Relaxed crystal structures

AlN (Aem2), relaxed in r2SCAN:
{"group": "Aem2", "cell": {"a": 5.58, "b": 9.584, "c": 4.955}, "sites": [["Al", "4c", 0.3424, 0.25, 0], ["N", "4c", 0.3353, 0.25, 0.3818], ["Al", "8d", 0.8386, 0.0939, -0.0004], ["N", "8d", 0.8259, 0.0941, 0.382]]}

Al3WN5 (P1), relaxed in r2SCAN:
{"group": "P1", "cell": {"a": 5.47, "b": 5.503, "c": 4.549, "alpha": 65.04, "beta": 65.31, "gamma": 80.36}, "sites": [["W", "1a", 0.6, 0.2, 0.6], ["Al", "1a", 0.4036, 0.7985, 0.3926], ["Al", "1a", 0.2056, 0.4171, 0.2085], ["Al", "1a", 0.8227, 0.5997, 0.7888], ["N", "1a", 0.5078, 0.5007, 0.7528], ["N", "1a", 0.1237, 0.6638, 0.3979], ["N", "1a", 0.8934, 0.3387, 0.186], ["N", "1a", 0.3566, 0.1127, 0.4755], ["N", "1a", 0.6762, 0.8928, 0.9214]]}

Al7N5 (P3m1), relaxed in r2SCAN:
{"group": "P3m1", "cell": {"a": 3.103, "c": 17.093}, "sites": [["Al", "1b", "1/3", "2/3", 0], ["N", "1b", "1/3", "2/3", 0.1115], ["Al", "1c", "2/3", "1/3", 0.1458], ["N", "1c", "2/3", "1/3", 0.2566], ["Al", "1b", "1/3", "2/3", 0.2919], ["N", "1b", "1/3", "2/3", 0.4026], ["Al", "1c", "2/3", "1/3", 0.4378], ["N", "1c", "2/3", "1/3", 0.5486], ["Al", "1b", "1/3", "2/3", 0.5838], ["N", "1b", "1/3", "2/3", 0.6948], ["Al", "1c", "2/3", "1/3", 0.7309], ["Al", "1c", "2/3", "1/3", 0.8866]]}

ZrAl2C2 (P63/mmc), relaxed in r2SCAN:
{"group": "P6_3/mmc", "cell": {"a": 3.257, "c": 14.556}, "sites": [["Zr", "2a", 0, 0, 0], ["C", "4f", "1/3", "2/3", 0.097], ["Al", "4f", "2/3", "1/3", 0.16]]}

Y2Al5C5 (P-6m2), relaxed in r2SCAN:
{"group": "P-6m2", "cell": {"a": 3.406, "c": 16.013}, "sites": [["Y", "2g", 0, 0, 0.27], ["Al", "1e", "2/3", "1/3", 0], ["Al", "2h", "1/3", "2/3", 0.1252], ["Al", "2i", "2/3", "1/3", 0.4153], ["C", "1c", "1/3", "2/3", 0], ["C", "2i", "2/3", "1/3", 0.1687], ["C", "2h", "1/3", "2/3", 0.3704]]}

Y3Al4C5 (P3m1), relaxed in r2SCAN:
{"group": "P3m1", "cell": {"a": 3.441, "c": 16.808}, "sites": [["Al", "1c", "2/3", "1/3", 0], ["C", "1b", "1/3", "2/3", 0.0539], ["Y", "1a", 0, 0, 0.1362], ["C", "1c", "2/3", "1/3", 0.2498], ["Al", "1b", "1/3", "2/3", 0.2764], ["Al", "1c", "2/3", "1/3", 0.3775], ["C", "1b", "1/3", "2/3", 0.4052], ["Y", "1a", 0, 0, 0.5181], ["C", "1c", "2/3", "1/3", 0.6018], ["Y", "1a", 0, 0, 0.7071], ["C", "1b", "1/3", "2/3", 0.7941], ["Al", "1c", "2/3", "1/3", 0.8446]]}

Y3Al4C5 (P3m1), relaxed in r2SCAN:
{"group": "P3m1", "cell": {"a": 3.462, "c": 16.468}, "sites": [["Al", "1c", "2/3", "1/3", 0], ["C", "1b", "1/3", "2/3", 0.0483], ["Y", "1a", 0, 0, 0.1381], ["C", "1c", "2/3", "1/3", 0.2475], ["Al", "1b", "1/3", "2/3", 0.2789], ["Al", "1c", "2/3", "1/3", 0.3823], ["C", "1b", "1/3", "2/3", 0.4062], ["Y", "1a", 0, 0, 0.5266], ["C", "1c", "2/3", "1/3", 0.6074], ["Y", "1b", "1/3", "2/3", 0.6969], ["C", "1a", 0, 0, 0.8003], ["Al", "1c", "2/3", "1/3", 0.8388]]}

Y2Al5C5 (P-6m2), relaxed in PBEsol:
{"group": "P-6m2", "cell": {"a": 3.396, "c": 15.913}, "sites": [["Y", "2g", 0, 0, 0.2705], ["Al", "1e", "2/3", "1/3", 0], ["Al", "2h", "1/3", "2/3", 0.1264], ["Al", "2i", "2/3", "1/3", 0.4151], ["C", "1c", "1/3", "2/3", 0], ["C", "2i", "2/3", "1/3", 0.17], ["C", "2h", "1/3", "2/3", 0.37]]}

Y2Al5C5 (R3m), relaxed in r2SCAN:
{"group": "R3m", "cell": {"a": 3.442, "c": 44.427}, "sites": [["Y", "3a", 0, 0, 0.0488], ["Y", "3a", 0, 0, 0.9079], ["Al", "3a", 0, 0, 0.6648], ["Al", "3a", 0, 0, 0.4327], ["Al", "3a", 0, 0, 0.8058], ["Al", "3a", 0, 0, 0.5232], ["Al", "3a", 0, 0, 0.2936], ["C", "3a", 0, 0, 0.3418], ["C", "3a", 0, 0, 0.7536], ["C", "3a", 0, 0, 0.4784], ["C", "3a", 0, 0, 0.2086], ["C", "3a", 0, 0, 0.6165]]}

Y2Al5C5 (R3m), relaxed in r2SCAN:
{"group": "R3m", "cell": {"a": 3.417, "c": 45.488}, "sites": [["Y", "3a", 0, 0, 0.0504], ["Y", "3a", 0, 0, 0.239], ["Al", "3a", 0, 0, 0.6658], ["Al", "3a", 0, 0, 0.4345], ["Al", "3a", 0, 0, 0.8116], ["Al", "3a", 0, 0, 0.5225], ["Al", "3a", 0, 0, 0.9556], ["C", "3a", 0, 0, 0.348], ["C", "3a", 0, 0, 0.7526], ["C", "3a", 0, 0, 0.4786], ["C", "3a", 0, 0, 0.8709], ["C", "3a", 0, 0, 0.617]]}
